Relaxed point defects in MgGaAgTe3 (C2221)

Each is one defect in a periodic cell, named by the atoms that it adds and removes. Nearby atoms may have rearranged, and its site needn't be the most stable one. Unless it was free, the lattice is the bulk crystal's, which may come from another functional.

One Te vacancy (Ag8Ga8Mg8Te23, charge +2), relaxed in r2SCAN:
47
Lattice="9.276 -3.2287 -6.3478 9.276 -3.2287 6.3478 -9.276 -9.6861 0" pbc="T T T"
Te 3.006 -11.394 -4.901
Te 9.272 -4.788 -4.763
Te 6.307 -8.139 -4.658
Ga 7.835 -9.737 -3.213
Mg 4.602 -6.498 -3.232
Ag 10.879 -6.421 -3.167
Ga 7.817 -3.281 -3.166
Mg 4.59 -12.894 -3.148
Ag 1.895 -10.109 -2.802
Te 6.299 -11.224 -1.669
Te 6.219 -4.823 -1.738
Te -3.092 -8.056 -1.619
Te 9.219 -8.088 -1.635
Te 0.079 -4.866 -1.593
Te -0.087 -11.425 -1.526
Te 2.991 -7.98 -1.514
Te 12.307 -4.776 -1.454
Te 3.051 -1.563 -1.448
Ga 11.188 -9.276 -0.526
Ag 7.364 -13.349 -0.333
Ga 1.446 -12.942 0.002
Ga -7.829 -9.736 -0.003
Mg 4.645 -9.693 -0.04
Ga 1.463 -6.474 0.038
Ag 7.696 -6.376 0.005
Mg 14.044 -6.394 0.009
Ag -1.565 -3.211 -0.023
Mg 4.73 -3.245 -0.004
Ag -1.605 -9.723 0.08
Mg -4.608 -6.443 0.1
Te 3.002 -11.353 1.424
Te 3.002 -4.878 1.447
Te 12.311 -8.096 1.451
Te 6.301 -8.155 1.647
Te 0.003 -8.03 1.566
Te 9.27 -4.783 1.583
Te -3.052 -11.382 1.747
Te 6.256 -14.569 1.803
Mg 4.496 -12.891 3.144
Ag 1.57 -9.697 3.126
Mg 4.643 -6.406 3.059
Ag 10.887 -6.363 3.145
Ga 7.817 -3.243 3.163
Ga 7.403 -9.319 3.657
Te 6.254 -4.784 4.635
Te 0.064 -11.417 4.705
Te 3.104 -8.041 4.765

One Te vacancy (Ag8Ga8Mg8Te23, charge -2), relaxed in r2SCAN:
47
Lattice="9.276 -3.2287 -6.3478 9.276 -3.2287 6.3478 -9.276 -9.6861 0" pbc="T T T"
Te 3.028 -11.29 -4.913
Te 9.253 -4.73 -4.764
Te 6.187 -8.109 -4.652
Mg 4.524 -6.33 -3.27
Mg 4.606 -12.816 -3.154
Ga 7.878 -9.532 -3.195
Ag 10.872 -6.418 -3.203
Ga 7.798 -3.208 -3.164
Ag 1.839 -10 -2.822
Te 6.296 -11.131 -1.697
Te -3.028 -8.023 -1.689
Te 6.229 -4.749 -1.71
Te 9.346 -8.103 -1.63
Te -0.099 -4.956 -1.607
Te -0.086 -11.38 -1.482
Te 2.998 -7.908 -1.506
Te 12.323 -4.734 -1.478
Te 2.975 -1.541 -1.458
Ag 7.407 -13.239 -0.347
Ag 7.683 -6.503 -0.073
Mg -4.557 -6.406 -0.147
Ga 1.472 -12.925 0.045
Ga -7.826 -9.657 0.02
Mg 4.73 -9.526 0.009
Ga 1.411 -6.324 -0.02
Ag -1.58 -3.238 -0.001
Mg 4.681 -3.186 0.004
Ag -1.657 -9.589 0.093
Mg 13.932 -6.474 0.054
Ga 10.31 -10.087 0.315
Te 3.069 -11.329 1.423
Te 12.212 -8.117 1.394
Te 3.074 -4.893 1.475
Te 0.025 -7.933 1.595
Te 9.275 -4.817 1.586
Te 6.228 -14.535 1.744
Te 6.39 -8.19 1.706
Te -3.037 -11.349 1.757
Ga 8.271 -10.218 2.792
Ag 1.735 -9.568 3.149
Mg 4.67 -6.565 3.09
Ag 10.848 -6.552 3.24
Ga 7.819 -3.27 3.178
Mg 4.559 -12.832 3.269
Te 6.231 -4.773 4.646
Te 0.086 -11.358 4.658
Te 3.091 -7.918 4.864

One Te vacancy (Ag8Ga8Mg8Te23, charge +1, atomic moments summing to 0.5 μB), relaxed in r2SCAN:
47
Lattice="9.276 -3.2287 -6.3478 9.276 -3.2287 6.3478 -9.276 -9.6861 0" pbc="T T T"
Te 3.019 -11.376 -4.907
Te 9.256 -4.772 -4.782
Te 6.248 -8.138 -4.665
Mg 4.609 -12.874 -3.152
Ga 7.845 -9.632 -3.19
Mg 4.578 -6.419 -3.246
Ag 10.901 -6.396 -3.225
Ga 7.805 -3.264 -3.172
Ag 1.908 -10.084 -2.806
Te 6.307 -11.194 -1.683
Te 9.326 -8.1 -1.673
Te 6.242 -4.807 -1.717
Te -3.046 -8.074 -1.64
Te 0.081 -4.86 -1.595
Te -0.065 -11.425 -1.533
Te 3.018 -7.97 -1.508
Te 12.325 -4.774 -1.478
Te 3.038 -1.535 -1.458
Ag 7.384 -13.321 -0.357
Ag 7.792 -6.439 -0.081
Ga 1.458 -12.966 -0.007
Ga 10.698 -9.752 -0.043
Ga -7.837 -9.702 -0.001
Mg 4.667 -9.686 -0.023
Ga 1.457 -6.483 0.035
Mg 13.997 -6.452 0.01
Mg -4.627 -6.434 0.014
Ag -1.592 -3.234 -0.016
Mg 4.724 -3.218 -0.029
Ag -1.556 -9.71 0.097
Te 2.997 -11.352 1.415
Te 12.294 -8.13 1.413
Te 3.021 -4.876 1.414
Te 6.305 -8.105 1.648
Te 0.003 -7.997 1.601
Te 9.286 -4.803 1.58
Te -3.042 -11.373 1.732
Te 6.248 -14.571 1.76
Mg 4.51 -12.883 3.132
Mg 4.595 -6.396 3.108
Ag 10.958 -6.409 3.116
Ga 7.834 -3.246 3.145
Ag 1.654 -9.638 3.151
Ga 7.405 -9.304 3.636
Te 6.27 -4.773 4.623
Te 0.081 -11.393 4.672
Te 3.109 -7.992 4.806

One Te vacancy (Ag8Ga8Mg8Te23, charge -1, atomic moments summing to 0.7 μB), relaxed in r2SCAN:
47
Lattice="9.276 -3.2287 -6.3478 9.276 -3.2287 6.3478 -9.276 -9.6861 0" pbc="T T T"
Te 3.102 -11.332 -4.961
Te 9.273 -4.764 -4.767
Te 6.209 -8.158 -4.662
Mg 4.544 -6.403 -3.254
Mg 4.619 -12.859 -3.158
Ga 7.861 -9.604 -3.18
Ag 10.875 -6.444 -3.173
Ga 7.81 -3.239 -3.17
Ag 1.913 -10.095 -2.855
Te -2.857 -7.939 -1.87
Te 6.292 -11.171 -1.666
Te 6.223 -4.772 -1.724
Te 9.298 -8.121 -1.589
Te -0.032 -4.889 -1.603
Te -0.061 -11.395 -1.513
Te 2.98 -7.959 -1.521
Te 12.313 -4.744 -1.471
Te 3.058 -1.513 -1.462
Ag 7.381 -13.318 -0.36
Mg -4.49 -6.443 -0.208
Ga 1.468 -12.927 0.049
Ga -7.798 -9.688 0.014
Ag -1.662 -9.576 0.002
Mg 4.698 -9.575 0.01
Ag 7.656 -6.482 -0.047
Mg 13.926 -6.48 0.029
Ga 1.42 -6.38 -0.021
Ag -1.614 -3.228 0.011
Mg 4.694 -3.218 0.013
Ga 10.279 -9.832 0.42
Te 3.046 -11.33 1.454
Te 12.225 -8.111 1.453
Te 3.043 -4.914 1.476
Te 0.013 -7.968 1.588
Te 9.275 -4.828 1.578
Te 6.222 -14.586 1.744
Te -3.01 -11.343 1.717
Te 6.263 -8.095 1.72
Ga 8.265 -9.789 2.705
Mg 4.628 -12.811 3.234
Ag 1.699 -9.578 3.186
Mg 4.51 -6.547 3.234
Ag 10.887 -6.458 3.238
Ga 7.81 -3.28 3.153
Te 6.214 -4.784 4.637
Te 0.079 -11.408 4.664
Te 2.939 -7.955 5.029

One Mg vacancy (Ag8Ga8Mg7Te24, charge -2), relaxed in r2SCAN:
47
Lattice="9.276 -3.2287 -6.3478 9.276 -3.2287 6.3478 -9.276 -9.6861 0" pbc="T T T"
Te 3.021 -11.337 -4.85
Te 9.268 -4.753 -4.765
Te 6.245 -8.143 -4.637
Ag 10.838 -6.468 -3.151
Mg 4.653 -12.854 -3.104
Ga 7.759 -9.792 -3.15
Ag 1.654 -9.556 -3.076
Mg 4.496 -6.548 -3.121
Ga 7.795 -3.215 -3.147
Te -3.016 -8.024 -1.714
Te 6.242 -4.822 -1.713
Te 0.029 -11.379 -1.595
Te 6.135 -11.095 -1.619
Te 9.242 -8.164 -1.594
Te -0.02 -4.915 -1.608
Te 12.292 -4.776 -1.467
Te 3.041 -1.522 -1.485
Te 3.157 -8.087 -1.285
Ag 7.644 -12.824 -0.073
Ga 1.503 -6.499 -0.089
Ga -7.798 -9.661 0.01
Ag -1.542 -9.684 0.008
Ga 10.726 -9.693 -0.012
Mg -4.579 -6.457 -0.019
Mg 13.969 -6.451 -0.006
Ag -1.583 -3.239 0.009
Mg 4.693 -3.248 -0.007
Ga 1.519 -12.867 0.087
Ag 7.602 -6.565 0.096
Te 3.161 -11.262 1.276
Te 12.306 -8.146 1.47
Te 3.004 -4.897 1.459
Te 9.282 -11.221 1.605
Te 6.082 -8.331 1.582
Te 0.037 -7.995 1.583
Te 9.24 -4.782 1.564
Te 6.253 -14.566 1.7
Te -3.032 -11.358 1.709
Mg 4.515 -12.815 3.091
Ag 1.667 -9.802 3.089
Ga 7.736 -9.606 3.11
Mg 4.637 -6.532 3.068
Ag 10.836 -6.444 3.174
Ga 7.814 -3.238 3.179
Te 6.228 -4.805 4.619
Te 0 -11.354 4.751
Te 3.016 -8.013 4.848

One Mg vacancy (Ag8Ga8Mg7Te24, charge -1, atomic moments summing to 0.7 μB), relaxed in r2SCAN:
47
Lattice="9.276 -3.2287 -6.3478 9.276 -3.2287 6.3478 -9.276 -9.6861 0" pbc="T T T"
Te 3.013 -11.332 -4.854
Te 9.263 -4.753 -4.771
Te 6.252 -8.145 -4.631
Ag 10.831 -6.461 -3.156
Mg 4.637 -12.853 -3.101
Ga 7.77 -9.778 -3.14
Ag 1.634 -9.568 -3.104
Mg 4.514 -6.535 -3.116
Ga 7.796 -3.218 -3.143
Te -3.011 -8.028 -1.708
Te 6.244 -4.812 -1.701
Te 0.029 -11.378 -1.599
Te 6.175 -11.121 -1.596
Te 9.245 -8.152 -1.592
Te -0.006 -4.915 -1.605
Te 12.287 -4.776 -1.464
Te 3.025 -1.514 -1.492
Te 3.125 -8.091 -1.318
Ag 7.692 -12.859 -0.051
Ga 1.495 -6.496 -0.06
Ga -7.805 -9.659 0.013
Ag -1.536 -9.694 0.001
Ga 10.734 -9.686 -0.01
Mg -4.579 -6.455 -0.018
Mg 13.97 -6.454 -0.002
Ag -1.578 -3.243 0.005
Mg 4.684 -3.23 -0.004
Ga 1.508 -12.869 0.092
Ag 7.593 -6.567 0.091
Te 3.16 -11.254 1.26
Te 12.305 -8.144 1.477
Te 3.002 -4.898 1.464
Te 9.275 -11.209 1.603
Te 6.089 -8.343 1.574
Te 0.031 -8.009 1.584
Te 9.233 -4.787 1.558
Te 6.255 -14.562 1.7
Te -3.032 -11.349 1.711
Mg 4.512 -12.809 3.098
Ag 1.671 -9.794 3.078
Ga 7.731 -9.602 3.135
Mg 4.642 -6.537 3.07
Ag 10.83 -6.439 3.165
Ga 7.805 -3.245 3.173
Te 6.235 -4.814 4.622
Te 0.009 -11.353 4.722
Te 3.013 -8.013 4.843

One Ga vacancy (Ag8Ga7Mg8Te24, charge -3), relaxed in r2SCAN:
47
Lattice="9.276 -3.2287 -6.3478 9.276 -3.2287 6.3478 -9.276 -9.6861 0" pbc="T T T"
Te 2.924 -11.421 -4.99
Te 9.385 -4.633 -4.806
Te 6.273 -8.106 -4.661
Mg 4.484 -12.78 -3.276
Ag 1.694 -9.782 -3.193
Ga 7.786 -9.682 -3.162
Mg 4.579 -6.464 -3.173
Ag 10.744 -6.372 -3.189
Ga 7.863 -3.378 -3.208
Te 6.248 -11.253 -1.694
Te -3.083 -8.028 -1.712
Te 6.236 -4.834 -1.67
Te -0.023 -11.399 -1.583
Te 9.298 -8.174 -1.58
Te -0.005 -4.878 -1.617
Te 2.991 -7.998 -1.451
Te 12.337 -4.764 -1.47
Te 2.943 -1.483 -1.386
Mg 4.609 -3.172 -0.151
Ag 7.789 -13.008 -0.098
Ga 1.469 -12.916 -0.002
Ag -1.62 -9.71 0.006
Mg 4.677 -9.698 -0.003
Ga 10.751 -9.749 0.004
Ag 7.741 -6.468 0.03
Ga 1.446 -6.399 0.018
Mg 14.029 -6.447 -0.01
Mg -4.639 -6.54 0.138
Ag -1.473 -3.116 0.1
Te 12.302 -8.139 1.442
Te 3.046 -11.379 1.485
Te 3.02 -4.87 1.484
Te 9.274 -11.267 1.61
Te -0.02 -7.982 1.572
Te 9.266 -4.73 1.595
Te 6.302 -14.609 1.719
Te -3.144 -11.356 1.666
Te 6.238 -8.139 1.714
Mg 4.52 -13.087 3.225
Ag 1.463 -9.742 3.203
Ga 7.799 -9.721 3.205
Mg 4.579 -6.424 3.195
Ag 10.981 -6.377 3.2
Ga 7.826 -3.044 3.166
Te 6.287 -4.763 4.606
Te 0.067 -11.485 4.774
Te 3.044 -8.048 4.869

One Ga vacancy (Ag8Ga7Mg8Te24, charge -2, atomic moments summing to 0.6 μB), relaxed in r2SCAN:
47
Lattice="9.276 -3.2287 -6.3478 9.276 -3.2287 6.3478 -9.276 -9.6861 0" pbc="T T T"
Te 2.922 -11.453 -5.018
Te 9.374 -4.633 -4.812
Te 6.279 -8.114 -4.651
Mg 4.481 -12.782 -3.261
Ag 1.694 -9.794 -3.199
Ga 7.803 -9.682 -3.16
Mg 4.593 -6.467 -3.159
Ag 10.746 -6.378 -3.2
Ga 7.87 -3.383 -3.187
Te 6.277 -11.274 -1.698
Te -3.07 -8.017 -1.697
Te -0.01 -11.4 -1.589
Te 9.293 -8.156 -1.581
Te -0.009 -4.896 -1.605
Te 6.212 -4.795 -1.648
Te 3.008 -8.018 -1.456
Te 12.324 -4.769 -1.476
Te 2.923 -1.428 -1.437
Ag 7.773 -13 -0.059
Mg 4.587 -3.13 -0.107
Ga 1.474 -12.914 -0.002
Ag -1.608 -9.711 -0.005
Mg 4.701 -9.706 -0.001
Ga 10.753 -9.725 0.003
Ag 7.722 -6.465 0.021
Ga 1.454 -6.422 0.014
Mg 14.017 -6.449 -0.011
Mg -4.645 -6.525 0.139
Ag -1.473 -3.127 0.1
Te 3.04 -11.366 1.477
Te 12.308 -8.132 1.463
Te 3.011 -4.866 1.474
Te 9.294 -11.268 1.602
Te -0.016 -7.995 1.574
Te 9.262 -4.738 1.587
Te 6.307 -14.627 1.723
Te -3.125 -11.336 1.678
Te 6.251 -8.145 1.717
Mg 4.554 -13.023 3.195
Ag 1.46 -9.747 3.204
Ga 7.805 -9.727 3.206
Mg 4.578 -6.43 3.186
Ag 10.939 -6.39 3.197
Ga 7.804 -3.101 3.153
Te 6.283 -4.778 4.617
Te 0.048 -11.494 4.759
Te 3.033 -8.038 4.867

One interstitial Te atom (Ag8Ga8Mg8Te25, charge -2), loosely relaxed in r2SCAN:
49
Lattice="9.276 -3.2287 -6.3478 9.276 -3.2287 6.3478 -9.276 -9.6861 0" pbc="T T T"
Te 6.251 -7.765 -5.035
Te 9.36 -4.877 -4.855
Te 3.094 -11.438 -4.837
Te 6.273 -2.231 -4.124
Ga 7.808 -9.29 -3.558
Ag 10.781 -6.742 -3.398
Mg 4.592 -6.416 -3.235
Ag 1.615 -9.811 -3.111
Ga 7.982 -3.647 -2.918
Mg 4.54 -12.916 -2.8
Te 6.18 -10.696 -2.264
Te -3.093 -8.1 -1.768
Te 0.037 -4.915 -1.672
Te 9.268 -8.157 -1.602
Te 11.843 -4.893 -1.582
Te 3.15 -1.477 -1.556
Te -0.049 -11.451 -1.537
Te 3.126 -8.086 -1.502
Te 6.334 -5.11 -1.452
Ag -1.496 -2.96 -0.366
Ga 1.564 -6.48 -0.147
Mg 4.834 -3.165 -0.072
Te 5.346 -12.836 0.037
Mg 4.663 -10.024 0.009
Ga -7.723 -9.7 -0.016
Ag -1.604 -9.666 -0.001
Ga 10.754 -9.672 0.002
Mg -4.561 -6.491 0.01
Mg 13.912 -6.014 -0.015
Ga 1.405 -12.881 0.106
Ag 7.812 -6.686 0.277
Ag 7.946 -13.409 0.682
Te 3.153 -4.952 1.324
Te 12.332 -8.037 1.384
Te -0.031 -7.818 1.452
Te 9.357 -11.245 1.653
Te 2.589 -11.102 1.664
Te 6.168 -8.312 1.747
Te 9.224 -4.746 1.707
Te -3.075 -11.234 1.777
Mg 4.562 -12.855 2.785
Ga 7.806 -9.763 3.212
Mg 4.595 -6.483 3.157
Ag 10.947 -6.425 3.185
Ga 7.744 -3.151 3.199
Ag 1.178 -9.437 3.375
Te 6.052 -4.583 4.596
Te -0.08 -11.392 4.901
Te 3.012 -8.016 4.885

One interstitial Ag atom (Ag9Ga8Mg8Te24, charge +1), relaxed in r2SCAN:
49
Lattice="9.276 -3.2287 -6.3478 9.276 -3.2287 6.3478 -9.276 -9.6861 0" pbc="T T T"
Te 3.014 -11.331 -4.898
Te 9.304 -4.783 -4.768
Te 6.281 -8.132 -4.648
Ag 10.822 -6.558 -3.259
Mg 4.56 -12.897 -3.228
Ag 1.568 -9.669 -3.193
Ga 7.935 -9.61 -3.235
Mg 4.594 -6.462 -3.189
Ga 7.895 -3.313 -3.103
Te 6.266 -11.172 -1.796
Te -3.011 -8.031 -1.719
Te 6.26 -4.806 -1.695
Te 0 -11.347 -1.589
Te 9.306 -8.125 -1.552
Te 0 -4.922 -1.593
Te 3.022 -8.012 -1.499
Te 12.233 -4.801 -1.484
Te 2.998 -1.561 -1.454
Ga 1.377 -12.91 0.027
Ag 4.813 -12.909 -0.009
Ag 7.638 -12.931 0.001
Ga -7.803 -9.67 0.007
Ag -1.595 -9.69 0.017
Ga 10.755 -9.702 0.022
Mg 4.708 -9.64 -0.025
Mg -4.539 -6.471 -0.005
Ga 1.487 -6.457 -0.03
Ag 7.684 -6.471 0.029
Mg 13.963 -6.516 0.004
Ag -1.562 -3.234 0.001
Mg 4.718 -3.211 -0.013
Te 3.066 -4.924 1.423
Te 2.973 -11.323 1.496
Te 12.283 -8.135 1.487
Te 9.25 -11.242 1.564
Te 0.032 -8.007 1.556
Te 9.25 -4.784 1.612
Te -3.025 -11.36 1.72
Te 6.253 -8.148 1.72
Te 6.244 -14.675 1.779
Mg 4.565 -12.93 3.223
Ga 7.825 -9.696 3.176
Mg 4.59 -6.453 3.168
Ag 10.844 -6.462 3.19
Ga 7.801 -3.228 3.191
Ag 1.516 -9.597 3.293
Te 6.261 -4.796 4.648
Te -0.013 -11.372 4.769
Te 3.069 -7.989 4.912

One interstitial Ga atom (Ag8Ga9Mg8Te24, charge +3), relaxed in r2SCAN:
49
Lattice="9.276 -3.2287 -6.3478 9.276 -3.2287 6.3478 -9.276 -9.6861 0" pbc="T T T"
Te 2.965 -11.289 -4.929
Te 9.33 -4.788 -4.713
Te 6.302 -8.198 -4.586
Mg 4.527 -12.902 -3.387
Ag 1.507 -9.661 -3.229
Ga 8.034 -9.614 -3.24
Ag 10.783 -6.622 -3.243
Mg 4.59 -6.499 -3.176
Ga 7.958 -3.354 -3.031
Te 6.137 -11.181 -1.789
Te -2.986 -8.044 -1.702
Te 6.218 -4.767 -1.715
Te 0.004 -11.317 -1.571
Te -0.039 -4.949 -1.57
Te 9.298 -8.145 -1.485
Te 2.956 -8.018 -1.525
Te 12.358 -4.735 -1.411
Te 2.903 -1.6 -1.425
Ga 1.31 -12.922 0.044
Ga 4.858 -12.929 0.005
Ag 7.479 -12.948 -0.018
Ga 10.75 -9.771 0.036
Ga -7.835 -9.653 0.017
Mg 4.699 -9.48 -0.022
Mg 13.936 -6.709 0.021
Mg -4.513 -6.484 -0.006
Ga 1.475 -6.453 -0.026
Ag 7.646 -6.424 0.014
Mg 4.668 -3.208 0.004
Ag -1.61 -9.698 0.052
Ag -1.537 -3.27 0.079
Te 3.118 -11.429 1.437
Te 3.056 -4.941 1.441
Te 9.173 -11.289 1.524
Te 12.222 -8.198 1.536
Te 0.063 -8.057 1.565
Te 9.239 -4.802 1.626
Te -3.024 -11.394 1.714
Te 6.278 -8.115 1.739
Te 6.125 -14.701 1.77
Ga 7.82 -9.712 3.167
Mg 4.59 -6.451 3.183
Ag 10.787 -6.505 3.199
Ga 7.78 -3.247 3.205
Mg 4.553 -12.973 3.398
Ag 1.467 -9.565 3.393
Te 6.311 -4.855 4.674
Te -0.062 -11.364 4.778
Te 3.099 -7.999 4.928

Te in place of one Ag atom (Ag7Ga8Mg8Te25, charge +3), loosely relaxed in r2SCAN:
48
Lattice="9.276 -3.2287 -6.3478 9.276 -3.2287 6.3478 -9.276 -9.6861 0" pbc="T T T"
Te 3 -11.34 -4.88
Te 9.25 -4.753 -4.754
Te 6.23 -8.106 -4.666
Ag 1.603 -9.615 -3.193
Ag 10.792 -6.453 -3.169
Mg 4.532 -6.44 -3.209
Ga 7.671 -3.296 -3.247
Mg 4.51 -12.855 -3.15
Ga 7.669 -9.623 -3.107
Te -3.074 -7.857 -1.852
Te 0.089 -11.481 -1.72
Te 6.248 -11.289 -1.701
Te 6.232 -4.822 -1.698
Te 9.253 -8.168 -1.612
Te 0.031 -4.87 -1.585
Te 3.049 -8.029 -1.461
Te 12.27 -4.794 -1.498
Te 3.01 -1.548 -1.416
Ga 1.538 -6.412 -0.087
Ag 7.705 -12.919 0.016
Ga -7.824 -9.675 0.024
Te -1.581 -9.69 -0.012
Mg 4.736 -9.705 -0.008
Ga 10.756 -9.684 -0.028
Ag 7.714 -6.463 -0.017
Mg -4.656 -6.392 0.034
Mg 13.975 -6.437 -0.013
Mg 4.637 -3.299 -0.039
Ag -1.566 -3.232 0.016
Ga 1.534 -12.971 0.086
Te 12.292 -8.117 1.417
Te 3.036 -11.339 1.469
Te 9.306 -11.238 1.543
Te 2.988 -4.911 1.512
Te 9.307 -4.823 1.582
Te 6.23 -14.555 1.695
Te 6.293 -8.149 1.694
Te 0.063 -7.913 1.694
Te -3.057 -11.508 1.855
Ga 7.977 -9.599 3.079
Mg 4.504 -12.978 3.161
Ag 1.594 -9.743 3.202
Mg 4.622 -6.46 3.164
Ag 10.924 -6.46 3.179
Ga 7.977 -3.331 3.274
Te 6.279 -4.768 4.643
Te 0.015 -11.356 4.792
Te 3.009 -7.998 4.828

Te in place of one Ag atom (Ag7Ga8Mg8Te25, charge +1), loosely relaxed in r2SCAN:
48
Lattice="9.276 -3.2287 -6.3478 9.276 -3.2287 6.3478 -9.276 -9.6861 0" pbc="T T T"
Te 2.955 -11.349 -4.861
Te 9.307 -4.85 -4.815
Te 6.251 -8.13 -4.645
Mg 4.582 -12.854 -3.193
Mg 4.541 -6.495 -3.184
Ag 10.895 -6.451 -3.176
Ga 7.875 -3.316 -3.221
Ag 1.429 -9.833 -3.066
Ga 7.767 -9.558 -3.041
Te -3.212 -7.732 -1.986
Te 6.251 -4.835 -1.776
Te 6.282 -11.251 -1.687
Te 0.016 -4.895 -1.63
Te -0.133 -11.494 -1.528
Te 2.985 -8.095 -1.503
Te 9.308 -8.067 -1.54
Te 12.362 -4.794 -1.502
Te 3.096 -1.547 -1.442
Ga 1.466 -12.97 -0.083
Ga 1.53 -6.429 -0.117
Mg 4.751 -3.292 -0.06
Ag 7.728 -12.912 0.028
Ga -7.789 -9.721 0.009
Mg 4.701 -9.709 0
Ga 10.759 -9.675 -0.013
Mg 14.033 -6.467 -0.036
Ag 7.73 -6.345 -0.003
Ag -1.581 -3.274 -0.014
Mg -4.642 -6.444 0.056
Te -2.141 -9.027 0.435
Te 3.014 -11.408 1.408
Te 12.35 -8.143 1.424
Te 3.027 -4.923 1.435
Te 9.336 -11.242 1.577
Te 6.28 -8.075 1.604
Te 9.38 -4.825 1.605
Te 6.312 -14.634 1.687
Te 0.065 -7.863 1.741
Te -3.06 -11.52 1.863
Ga 7.911 -9.584 3.011
Mg 4.566 -13.007 3.074
Mg 4.584 -6.497 3.146
Ag 1.624 -9.815 3.186
Ag 10.98 -6.487 3.195
Ga 7.946 -3.351 3.227
Te 6.277 -4.847 4.614
Te 0.011 -11.41 4.786
Te 2.982 -8.019 4.846

Te in place of one Ag atom (Ag7Ga8Mg8Te25, charge +2, atomic moments summing to 0.6 μB), loosely relaxed in r2SCAN:
48
Lattice="9.276 -3.2287 -6.3478 9.276 -3.2287 6.3478 -9.276 -9.6861 0" pbc="T T T"
Te 3.022 -11.332 -4.862
Te 9.285 -4.803 -4.793
Te 6.233 -8.11 -4.618
Ga 7.731 -3.322 -3.29
Ag 1.623 -9.577 -3.195
Mg 4.537 -6.443 -3.171
Ag 10.848 -6.447 -3.166
Mg 4.565 -12.83 -3.128
Ga 7.777 -9.636 -3.143
Te -3.097 -7.793 -1.879
Te 0.094 -11.499 -1.741
Te 6.294 -11.25 -1.688
Te 6.259 -4.799 -1.71
Te 9.277 -8.12 -1.6
Te 0.054 -4.873 -1.587
Te 12.293 -4.763 -1.48
Te 3.034 -8.011 -1.429
Te 3.059 -1.516 -1.427
Te -1.947 -10.085 -0.329
Ag 7.722 -12.916 0.022
Ga -7.797 -9.677 0.033
Mg 4.745 -9.685 -0.006
Ga 10.755 -9.648 -0.025
Ga 1.463 -6.458 -0.009
Mg -4.626 -6.379 0.038
Ag 7.727 -6.428 -0.012
Mg 13.983 -6.439 -0.009
Ag -1.566 -3.296 0.022
Mg 4.653 -3.298 -0.028
Ga 1.534 -12.965 0.106
Te 12.309 -8.113 1.442
Te 3.022 -11.315 1.466
Te 2.985 -4.914 1.485
Te 9.297 -11.192 1.552
Te -0.017 -7.972 1.627
Te 9.305 -4.806 1.615
Te 6.248 -14.559 1.695
Te 6.277 -8.08 1.677
Te -3.115 -11.585 1.93
Ga 7.936 -9.55 3.081
Mg 4.551 -12.915 3.151
Ag 1.557 -9.672 3.174
Mg 4.595 -6.439 3.171
Ag 10.948 -6.437 3.202
Ga 7.945 -3.342 3.329
Te 6.275 -4.823 4.698
Te 0.038 -11.36 4.798
Te 2.998 -7.988 4.847

Te in place of one Mg atom (Ag8Ga8Mg7Te25, charge +2), loosely relaxed in r2SCAN:
48
Lattice="9.276 -3.2287 -6.3478 9.276 -3.2287 6.3478 -9.276 -9.6861 0" pbc="T T T"
Te 3.03 -11.358 -4.919
Te 9.287 -4.781 -4.774
Te 6.243 -8.142 -4.618
Mg 4.49 -12.959 -3.217
Ag 1.521 -9.773 -3.238
Ga 7.863 -9.627 -3.188
Mg 4.605 -6.434 -3.181
Ag 10.856 -6.443 -3.172
Ga 7.801 -3.262 -3.208
Te 6.43 -11.436 -1.798
Te -3.034 -8.034 -1.73
Te 6.26 -4.787 -1.699
Te -0.057 -11.374 -1.618
Te 9.303 -8.133 -1.577
Te 2.823 -7.975 -1.552
Te -0.011 -4.89 -1.58
Te 3.027 -1.539 -1.494
Te 12.312 -4.809 -1.446
Ga 1.38 -12.973 -0.119
Ga -7.801 -9.706 -0.006
Ag -1.606 -9.703 -0.009
Te 4.783 -9.661 -0.012
Ga 10.77 -9.666 0.012
Mg -4.55 -6.463 -0.009
Mg 13.995 -6.521 -0.01
Ag 7.764 -6.408 -0.023
Ag -1.591 -3.229 0.039
Mg 4.724 -3.183 -0.032
Ag 7.8 -13.017 0.07
Ga 1.391 -6.374 0.088
Te 3.029 -4.853 1.436
Te 2.86 -11.368 1.513
Te 12.294 -8.123 1.491
Te 9.301 -11.225 1.578
Te -0.047 -7.998 1.572
Te 9.3 -4.751 1.604
Te 6.246 -14.626 1.679
Te -3.024 -11.34 1.722
Te 6.408 -7.982 1.849
Mg 4.611 -12.947 3.148
Ga 7.888 -9.765 3.247
Ag 1.521 -9.596 3.225
Ag 10.852 -6.455 3.194
Mg 4.48 -6.384 3.207
Ga 7.797 -3.219 3.17
Te 6.283 -4.825 4.615
Te 0.037 -11.397 4.733
Te 3.034 -8.007 4.905

Te in place of one Mg atom (Ag8Ga8Mg7Te25, charge +1, atomic moments summing to 0.6 μB), loosely relaxed in r2SCAN:
48
Lattice="9.276 -3.2287 -6.3478 9.276 -3.2287 6.3478 -9.276 -9.6861 0" pbc="T T T"
Te 3.016 -11.383 -4.911
Te 9.261 -4.789 -4.767
Te 6.23 -8.173 -4.612
Mg 4.476 -12.976 -3.189
Ag 1.464 -9.828 -3.232
Ga 7.855 -9.715 -3.212
Ag 10.827 -6.474 -3.171
Mg 4.557 -6.442 -3.213
Ga 7.781 -3.267 -3.183
Te 6.417 -11.46 -1.796
Te -3.063 -8.053 -1.718
Te 6.229 -4.818 -1.705
Te -0.075 -11.41 -1.579
Te 9.261 -8.173 -1.59
Te 2.814 -7.972 -1.611
Te 0.011 -4.909 -1.539
Te 3.034 -1.548 -1.492
Te 12.253 -4.813 -1.449
Te 5.186 -9.198 -0.338
Ga 1.447 -12.903 -0.006
Ga -7.817 -9.731 -0.009
Ag -1.619 -9.7 0.003
Ga 10.732 -9.688 0.015
Mg -4.576 -6.471 -0.009
Mg 13.962 -6.459 -0.001
Ag 7.756 -6.413 -0.025
Ag -1.606 -3.259 0.044
Mg 4.72 -3.202 -0.021
Ag 7.795 -13.046 0.086
Ga 1.433 -6.419 0.083
Te 3.015 -11.289 1.355
Te 12.268 -8.114 1.459
Te 3.044 -4.88 1.461
Te 9.265 -11.226 1.603
Te 0 -8.039 1.566
Te 9.294 -4.749 1.608
Te 6.22 -14.612 1.721
Te -3.033 -11.359 1.736
Te 6.48 -7.879 1.997
Mg 4.515 -12.881 3.09
Ag 1.599 -9.728 3.141
Ag 10.839 -6.458 3.202
Ga 7.795 -3.24 3.189
Ga 7.866 -9.757 3.29
Mg 4.474 -6.386 3.283
Te 0.037 -11.4 4.733
Te 6.26 -4.788 4.68
Te 2.977 -8.046 4.902
